Relaxed structures from a DFT study of one W atom on free-standing monolayer 1H-WSe2 with a vacancy of one W and all its six Se neighbours

They can include metastable forms and reference structures, such as a clean host or a free molecule. Learned potentials proposed many of the starting structures, and made any amorphous part.

A slab (Se48W27), relaxed in r2SCAN+rVV10:
75
Lattice="14.8463 8.5715 0 -14.8463 8.5715 0 0 0 17" pbc="T T F"
Se 3.019 1.758 6.659
Se -1.631 4.552 6.735
Se -4.97 4.747 6.653
Se 1.566 4.653 6.683
Se 4.883 4.735 6.703
Se -8.321 4.804 6.702
Se 8.244 4.812 6.712
Se -6.684 7.648 6.701
Se -3.327 7.591 6.715
Se -0.045 7.596 6.712
Se 3.249 7.63 6.701
Se -10.129 7.683 6.712
Se 6.607 7.657 6.716
Se 10.087 7.707 6.735
Se -8.351 10.504 6.704
Se -4.983 10.513 6.7
Se -1.66 10.545 6.703
Se 4.88 10.535 6.7
Se 8.25 10.502 6.653
Se 1.574 10.551 6.703
Se -3.249 13.459 6.681
Se 3.128 13.502 6.711
Se -0.014 13.649 6.657
Se -2.967 1.713 6.794
W 1.382 2.705 8.301
W -4.956 2.861 8.281
W -3.317 5.618 8.347
W -6.631 5.723 8.349
W 3.234 5.69 8.347
W 8.32 8.635 8.347
W -3.311 11.497 8.346
W 6.573 11.453 8.349
W -1.655 14.592 8.299
W -1.234 2.55 8.384
W 4.795 2.815 8.352
W -0.056 5.635 8.362
W 6.564 5.729 8.358
W -10.014 5.781 8.352
W 9.937 5.801 8.361
W -11.945 8.449 8.354
W 12.017 8.364 8.383
W -8.374 8.603 8.352
W -5 8.585 8.355
W -1.68 8.593 8.357
W 1.595 8.603 8.358
W 4.911 8.608 8.355
W -6.653 11.46 8.358
W 3.207 11.522 8.351
W -0.041 11.583 8.351
W 1.557 14.692 8.353
W -0.08 0.044 8.576
Se 2.966 1.772 10.008
Se -1.653 4.501 9.991
Se 1.569 4.622 9.974
Se -4.964 4.707 9.991
Se 4.877 4.737 10.001
Se -8.324 4.805 9.993
Se 8.249 4.814 10.009
Se -6.683 7.642 10.001
Se -3.331 7.582 9.996
Se -0.045 7.592 10.009
Se 3.25 7.624 10.007
Se -10.134 7.689 9.987
Se 6.614 7.665 9.996
Se 10.12 7.751 9.991
Se -8.357 10.502 10.006
Se -4.977 10.516 10.006
Se 4.885 10.538 10.001
Se 8.287 10.517 9.991
Se -1.664 10.55 10
Se 1.572 10.558 10.005
Se -3.219 13.472 9.973
Se 3.12 13.503 9.986
Se -0.052 13.689 10.005
Se -1.559 0.899 10.347

A slab (Se48W27), relaxed in r2SCAN+rVV10:
75
Lattice="14.8463 8.5715 0 -14.8463 8.5715 0 0 0 17" pbc="T T F"
Se -1.589 4.594 6.726
Se 1.584 4.594 6.726
Se -8.293 4.83 6.702
Se -4.942 4.775 6.658
Se 4.938 4.775 6.658
Se 8.289 4.83 6.702
Se -3.278 7.613 6.725
Se -0.002 7.589 6.736
Se 3.274 7.613 6.725
Se -10.107 7.711 6.712
Se -6.647 7.68 6.706
Se 6.642 7.68 6.706
Se 10.103 7.711 6.712
Se -8.264 10.532 6.65
Se -4.914 10.54 6.699
Se 4.909 10.54 6.7
Se 8.26 10.532 6.651
Se -1.603 10.566 6.728
Se 1.599 10.566 6.729
Se -3.199 13.501 6.687
Se 3.194 13.501 6.687
Se -0.002 13.689 6.668
Se -3.023 1.745 6.788
Se 3.019 1.744 6.788
W -4.937 2.878 8.276
W 4.933 2.878 8.275
W -6.608 5.75 8.349
W 6.603 5.751 8.349
W -8.349 8.664 8.34
W 8.344 8.664 8.34
W -1.635 14.683 8.317
W 1.631 14.684 8.317
W -1.296 2.603 8.371
W 1.292 2.603 8.371
W -3.284 5.641 8.353
W -0.002 5.628 8.393
W 3.28 5.64 8.353
W -9.969 5.816 8.359
W 9.965 5.816 8.359
W -11.968 8.386 8.396
W 11.964 8.387 8.397
W -4.953 8.613 8.358
W -1.632 8.602 8.378
W 1.627 8.602 8.378
W 4.948 8.613 8.358
W -6.596 11.479 8.35
W -3.258 11.528 8.355
W 3.253 11.529 8.355
W 6.591 11.479 8.35
W -0.002 11.625 8.374
W -0.003 0.117 8.889
Se -1.631 4.532 9.997
Se 1.626 4.531 9.997
Se -4.94 4.73 9.987
Se 4.935 4.73 9.986
Se -8.294 4.833 10.002
Se 8.289 4.833 10.002
Se -3.297 7.6 10.005
Se -0.002 7.589 10.035
Se 3.292 7.6 10.005
Se -6.658 7.682 9.991
Se 6.653 7.682 9.991
Se -10.114 7.759 9.991
Se 10.109 7.759 9.991
Se -8.312 10.539 9.988
Se -4.924 10.544 10.008
Se 4.919 10.544 10.008
Se 8.307 10.539 9.988
Se -1.618 10.575 10.014
Se 1.613 10.576 10.014
Se -3.169 13.512 9.969
Se 3.164 13.512 9.969
Se -0.002 13.807 10.031
Se -1.846 1.09 10.35
Se 1.841 1.089 10.349

A slab (Se48W27), relaxed in r2SCAN+rVV10:
75
Lattice="14.8463 8.5715 0 -14.8463 8.5715 0 0 0 17" pbc="T T F"
Se -1.592 4.562 6.716
Se 1.588 4.561 6.716
Se -8.328 4.807 6.727
Se -4.978 4.754 6.671
Se 4.974 4.754 6.67
Se 8.324 4.807 6.726
Se -0.002 7.529 6.727
Se -6.658 7.649 6.722
Se -3.297 7.555 6.722
Se 3.293 7.555 6.722
Se 6.655 7.649 6.721
Se -10.104 7.668 6.715
Se 10.1 7.669 6.716
Se -8.244 10.505 6.67
Se -4.896 10.512 6.722
Se -1.63 10.458 6.672
Se 1.626 10.458 6.672
Se 4.893 10.513 6.722
Se 8.241 10.505 6.671
Se -3.156 13.486 6.717
Se 3.153 13.486 6.717
Se -3.054 1.764 6.799
Se 3.052 1.763 6.798
Se -0.002 13.619 6.802
W -4.957 2.862 8.288
W 4.954 2.862 8.287
W -0.002 11.422 8.289
W -1.281 2.593 8.371
W 1.279 2.592 8.37
W -3.303 5.597 8.357
W -0.002 5.588 8.388
W 3.299 5.596 8.356
W -6.636 5.725 8.37
W 6.633 5.725 8.369
W -10.009 5.778 8.388
W 10.005 5.778 8.388
W -11.963 8.384 8.37
W 11.96 8.385 8.37
W -1.642 8.536 8.37
W 1.638 8.535 8.37
W -8.352 8.633 8.357
W -4.951 8.572 8.369
W 4.947 8.572 8.368
W 8.348 8.633 8.357
W -6.574 11.455 8.369
W -3.198 11.486 8.358
W 3.194 11.486 8.358
W 6.57 11.455 8.37
W -1.608 14.738 8.372
W 1.605 14.739 8.372
W -0.003 0 8.937
Se -1.634 4.497 9.996
Se 1.631 4.496 9.996
Se -4.959 4.706 10.002
Se 4.955 4.706 10.001
Se -8.325 4.806 10.027
Se 8.321 4.806 10.027
Se -3.301 7.547 10.01
Se -0.002 7.532 10.027
Se 3.298 7.546 10.009
Se -10.139 7.738 9.996
Se -6.664 7.656 10.009
Se 6.66 7.656 10.009
Se 10.135 7.738 9.996
Se -8.295 10.512 10.001
Se -4.888 10.513 10.01
Se -1.599 10.497 10.002
Se 1.595 10.497 10.002
Se 4.884 10.513 10.01
Se 8.291 10.512 10.002
Se -3.081 13.481 9.997
Se 3.077 13.481 9.997
Se -1.894 1.093 10.33
Se 1.89 1.092 10.329
Se -0.002 14.959 10.329

A slab (Se48W27, net moment 2 μB), relaxed in r2SCAN+rVV10:
75
Lattice="14.8463 8.5715 0 -14.8463 8.5715 0 0 0 17" pbc="T T F"
Se 3.033 1.75 6.657
Se -1.618 4.544 6.735
Se 1.579 4.647 6.682
Se -4.958 4.739 6.654
Se 4.896 4.728 6.703
Se -8.308 4.796 6.703
Se 8.258 4.804 6.712
Se -6.671 7.641 6.701
Se -3.315 7.583 6.716
Se -0.032 7.589 6.712
Se 3.263 7.622 6.7
Se 6.621 7.65 6.716
Se -10.116 7.675 6.711
Se 10.102 7.7 6.735
Se -8.338 10.496 6.703
Se -4.97 10.505 6.7
Se -1.647 10.538 6.703
Se 1.587 10.543 6.703
Se 4.894 10.528 6.701
Se 8.264 10.495 6.654
Se -3.235 13.451 6.682
Se 3.141 13.494 6.711
Se 0 13.64 6.657
Se -2.954 1.705 6.795
W 1.396 2.7 8.3
W -4.943 2.853 8.282
W -3.305 5.611 8.348
W -6.619 5.716 8.349
W 3.247 5.683 8.347
W 8.334 8.627 8.348
W 6.587 11.445 8.349
W -3.298 11.489 8.346
W -1.64 14.583 8.299
W -1.22 2.544 8.383
W 4.808 2.807 8.351
W -0.042 5.628 8.361
W 6.577 5.721 8.357
W -10.001 5.773 8.353
W 9.951 5.793 8.361
W -11.932 8.441 8.353
W 12.033 8.355 8.383
W -8.361 8.596 8.352
W -4.987 8.577 8.355
W -1.667 8.586 8.357
W 1.608 8.595 8.358
W 4.925 8.601 8.355
W -6.64 11.452 8.358
W 3.221 11.514 8.352
W -0.028 11.575 8.351
W 1.57 14.683 8.353
W -0.066 0.037 8.578
Se 2.979 1.763 10.007
Se -1.64 4.494 9.99
Se 1.583 4.615 9.974
Se -4.951 4.7 9.992
Se 4.89 4.729 10
Se -8.311 4.798 9.994
Se 8.262 4.806 10.009
Se -6.67 7.635 10.002
Se -3.318 7.574 9.996
Se -0.032 7.584 10.009
Se 3.263 7.616 10.007
Se -10.121 7.681 9.987
Se 6.627 7.657 9.996
Se 10.135 7.744 9.99
Se -8.344 10.495 10.005
Se -4.964 10.508 10.006
Se -1.651 10.542 10
Se 1.585 10.55 10.006
Se 4.899 10.53 10.002
Se 8.3 10.508 9.992
Se -3.206 13.464 9.974
Se 3.134 13.495 9.987
Se -0.038 13.681 10.007
Se -1.549 0.894 10.347

A slab (Se48W27, net moment 2 μB), relaxed in r2SCAN+rVV10:
75
Lattice="14.8463 8.5715 0 -14.8463 8.5715 0 0 0 17" pbc="T T F"
Se -1.225 0.835 6.722
Se 2.957 1.784 6.849
Se -5.039 4.814 6.765
Se 1.578 4.808 6.781
Se -0.078 7.603 6.845
Se -6.743 7.673 6.84
Se 3.266 7.663 6.836
Se -5.019 10.5 6.84
Se -1.698 10.516 6.847
Se 1.562 10.518 6.846
Se 4.861 10.537 6.837
Se 8.182 10.526 6.757
Se -3.289 13.404 6.826
Se -0.034 13.533 6.801
Se 3.128 13.452 6.844
Se -1.674 4.484 6.861
Se 4.883 4.761 6.853
Se 8.263 4.845 6.855
Se -3.366 7.564 6.877
Se -10.177 7.679 6.859
Se 6.662 7.694 6.89
Se 10.238 7.821 6.888
Se -8.384 10.525 6.856
Se 6.486 13.391 6.857
W -0.917 2.702 8.5
W 4.761 2.83 8.5
W -5.267 3.045 8.499
W 1.446 3.037 8.5
W -3.401 5.571 8.499
W -0.072 5.665 8.5
W 6.578 5.738 8.5
W -6.676 5.768 8.499
W 3.26 5.758 8.5
W 9.966 5.832 8.5
W 12.224 8.102 8.5
W -11.976 8.421 8.499
W -8.423 8.615 8.499
W -5.051 8.581 8.5
W -1.707 8.584 8.5
W 1.586 8.586 8.5
W 4.915 8.635 8.499
W 8.389 8.75 8.499
W 6.534 11.448 8.499
W -6.662 11.477 8.5
W -3.354 11.458 8.5
W -0.059 11.52 8.5
W 3.199 11.496 8.499
W 4.79 14.347 8.499
W -1.677 14.384 8.499
W 1.538 14.537 8.499
W 0.052 16.872 8.5
Se 2.956 1.783 10.15
Se -1.674 4.484 10.138
Se 4.884 4.761 10.147
Se 8.263 4.845 10.144
Se -3.366 7.563 10.122
Se -10.177 7.679 10.14
Se 6.662 7.694 10.109
Se 10.238 7.821 10.112
Se -8.384 10.525 10.143
Se 6.485 13.391 10.142
Se -5.039 4.813 10.234
Se 1.578 4.808 10.219
Se -0.078 7.603 10.155
Se -6.743 7.673 10.159
Se 3.266 7.663 10.163
Se -5.019 10.5 10.16
Se -1.698 10.516 10.152
Se 1.562 10.518 10.153
Se 4.861 10.537 10.162
Se 8.181 10.526 10.242
Se -3.289 13.405 10.173
Se -0.034 13.533 10.198
Se 3.128 13.452 10.154
Se -1.225 0.836 10.278

A slab (Se48W27), relaxed in r2SCAN+rVV10:
75
Lattice="14.8463 8.5715 0 -14.8463 8.5715 0 0 0 17" pbc="T T F"
Se -1.6 4.63 6.845
Se -8.186 4.733 6.838
Se 1.587 4.674 6.835
Se 8.183 4.745 6.844
Se -9.968 7.594 6.827
Se -6.598 7.591 6.845
Se -3.268 7.619 6.846
Se -0.008 7.648 6.85
Se 3.262 7.63 6.848
Se 6.597 7.595 6.843
Se 10.006 7.618 6.841
Se -4.972 10.477 6.849
Se 4.958 10.483 6.848
Se -3.37 13.379 6.755
Se 3.348 13.393 6.768
Se -4.865 4.673 6.854
Se 4.853 4.667 6.859
Se -11.912 10.237 6.873
Se 11.866 10.259 6.87
Se -8.355 10.447 6.852
Se 8.34 10.442 6.85
Se -1.601 10.635 6.874
Se 1.587 10.639 6.874
Se 0.005 14.104 6.868
W -1.353 2.748 8.5
W 1.365 2.817 8.5
W -9.859 5.7 8.5
W -6.538 5.667 8.5
W -3.242 5.675 8.5
W -0.015 5.684 8.5
W 3.236 5.683 8.5
W 6.528 5.676 8.5
W 9.868 5.717 8.5
W -11.697 8.242 8.5
W 11.772 8.303 8.5
W -8.289 8.545 8.5
W 8.292 8.539 8.5
W -4.944 8.557 8.5
W -1.639 8.642 8.5
W 1.624 8.646 8.5
W 4.942 8.564 8.5
W -10.079 11.3 8.5
W 10.05 11.316 8.5
W -6.663 11.405 8.5
W 6.653 11.403 8.5
W -3.318 11.499 8.5
W 3.304 11.502 8.5
W -0.009 11.757 8.5
W -1.959 14.422 8.5
W 1.97 14.505 8.5
W -0.121 16.146 8.5
Se -4.865 4.673 10.146
Se 4.853 4.667 10.141
Se -0.008 7.648 10.15
Se -11.912 10.237 10.127
Se 11.866 10.259 10.13
Se -8.355 10.447 10.148
Se 8.34 10.442 10.15
Se -1.602 10.635 10.126
Se 1.587 10.638 10.126
Se 0.004 14.101 10.131
Se -1.6 4.63 10.155
Se -8.186 4.733 10.162
Se 1.587 4.674 10.165
Se 8.183 4.745 10.156
Se -9.968 7.594 10.173
Se -6.598 7.591 10.155
Se -3.268 7.619 10.154
Se 3.262 7.63 10.152
Se 6.597 7.595 10.157
Se 10.006 7.618 10.159
Se -4.972 10.477 10.151
Se 4.958 10.483 10.152
Se -3.37 13.379 10.245
Se 3.348 13.393 10.232

A slab (Se48W27, net moment 2 μB), relaxed in r2SCAN+rVV10:
75
Lattice="14.8463 8.5715 0 -14.8463 8.5715 0 0 0 17" pbc="T T F"
Se -3.007 1.745 6.833
Se 3.004 1.745 6.832
Se -4.905 4.714 6.847
Se 4.907 4.713 6.849
Se -8.274 4.78 6.847
Se 8.274 4.778 6.848
Se -6.629 7.621 6.847
Se 0.001 7.601 6.85
Se 6.627 7.623 6.848
Se -8.33 10.473 6.846
Se 4.937 10.515 6.849
Se 8.326 10.472 6.845
Se -1.617 10.552 6.85
Se 1.614 10.556 6.848
Se -0.001 13.689 6.833
Se -1.588 4.586 6.857
Se 1.585 4.588 6.857
Se -3.285 7.601 6.851
Se 3.283 7.6 6.852
Se -10.085 7.668 6.862
Se 10.086 7.669 6.86
Se -4.936 10.514 6.85
Se -3.174 13.487 6.863
Se 3.172 13.485 6.865
W -0.003 0.016 8.5
W -1.345 2.638 8.502
W 1.342 2.637 8.498
W -4.831 2.801 8.5
W 4.824 2.799 8.5
W -0.002 5.643 8.5
W 3.256 5.65 8.5
W -6.595 5.696 8.5
W -3.258 5.652 8.5
W 6.597 5.698 8.5
W -9.96 5.763 8.5
W 9.96 5.765 8.5
W -11.91 8.429 8.498
W 11.904 8.429 8.501
W -8.318 8.577 8.5
W -4.954 8.582 8.5
W -1.635 8.597 8.5
W 1.636 8.604 8.5
W 4.951 8.584 8.5
W 8.319 8.576 8.5
W -6.632 11.431 8.5
W 6.631 11.435 8.5
W -3.26 11.504 8.5
W 3.261 11.5 8.5
W -0.002 11.589 8.5
W -1.603 14.681 8.5
W 1.6 14.684 8.501
Se -1.588 4.587 10.144
Se 1.585 4.586 10.141
Se -3.285 7.601 10.148
Se 0.001 7.601 10.15
Se 3.283 7.6 10.148
Se -10.086 7.669 10.137
Se 10.085 7.668 10.14
Se -4.936 10.514 10.15
Se -3.174 13.487 10.137
Se 3.172 13.485 10.135
Se -3.009 1.746 10.168
Se 3.002 1.744 10.166
Se -4.905 4.713 10.153
Se 4.906 4.714 10.151
Se -8.274 4.78 10.153
Se 8.274 4.778 10.152
Se -6.629 7.62 10.152
Se 6.627 7.623 10.152
Se -8.33 10.473 10.154
Se 4.937 10.515 10.151
Se 8.326 10.472 10.155
Se -1.617 10.552 10.15
Se 1.614 10.556 10.151
Se -0.001 13.689 10.168
